Computed properties of Ti2RhC (P63/mmc)

Ti2RhC was derived from V2RhC (P63/mmc; itself a constructed crystal) by replacing V by Ti.

How was it computed?
The geometry is from r2SCAN (our DFT code, 500 eV cutoff) under symmetry constraints. Values from PBEsol (our DFT code) follow a separate relaxation.

Computing times, on virtual CPUs of a shared AMD EPYC server
Method | k-points | One run
r2SCAN (our DFT code) | 14×14×3 | 32 s on 1 CPU
PBEsol (our DFT code) | 14×14×3 | 25 s on 1 CPU
OFR2 (VASP) | 14×14×3 | not given
r2SCAN+SOC (our DFT code) | 14×14×3 | 76 s on 1 CPU
HSE06 (our DFT code) | 11×11×3 | 35 s on 6 CPUs
HSEsol+SOC (our DFT code) | 11×11×3 | 2.9 min on 16 CPUs
One run is the wall time to compute the 8-atom cell from scratch, at fixed geometry with those k-points, plus any analysis of its bands, orbitals and charges, which differs between methods.

The formation energy's elemental references include diamond-cubic C. The resistivity is only the part that phonons cause in a perfect, ordered crystal, by the Boltzmann equation with harmonic phonons and no thermal expansion. In tests, half of 74 compounds measured 1.1 to 2 times r2SCAN's value, or 1.2 to 2.1 times PBEsol's, in part from their defects. A quarter measured more, carbides often several times as much, and a few about a third less than was computed. The mean over directions is the inverse of the mean conductivity, and is near a polycrystal's value.

What does the calculation predict?
Property | r2SCAN | PBEsol
Formation energy (eV/atom) | −0.849 | −0.775
Volume per atom (Å³) | 12.65 | 12.38
Resistivity from phonons at 300 K (mean over directions), in μΩ cm | 15.0 | 15.9
Bulk modulus (GPa) | n/a | 212

It has no band gap in r2SCAN, and the states at the Fermi level are mainly Ti d and Rh d. It has none in HSE06 or HSEsol+SOC either.

What is known of its stability?
At 0 K, r2SCAN finds no imaginary vibration in a supercell of 400 atoms.

Where are the atoms?
The crystal is hexagonal (P63/mmc). Its primitive cell in fractional coordinates:
a, b, c = 3, 3, 12.981 Å; α, β, γ = 90°, 90°, 120°
C 0 0 0
C 0 0 0.5
Ti 0.3333 0.6667 0.5935
Ti 0.6667 0.3333 0.4065
Ti 0.6667 0.3333 0.0935
Ti 0.3333 0.6667 0.9065
Rh 0.3333 0.6667 0.25
Rh 0.6667 0.3333 0.75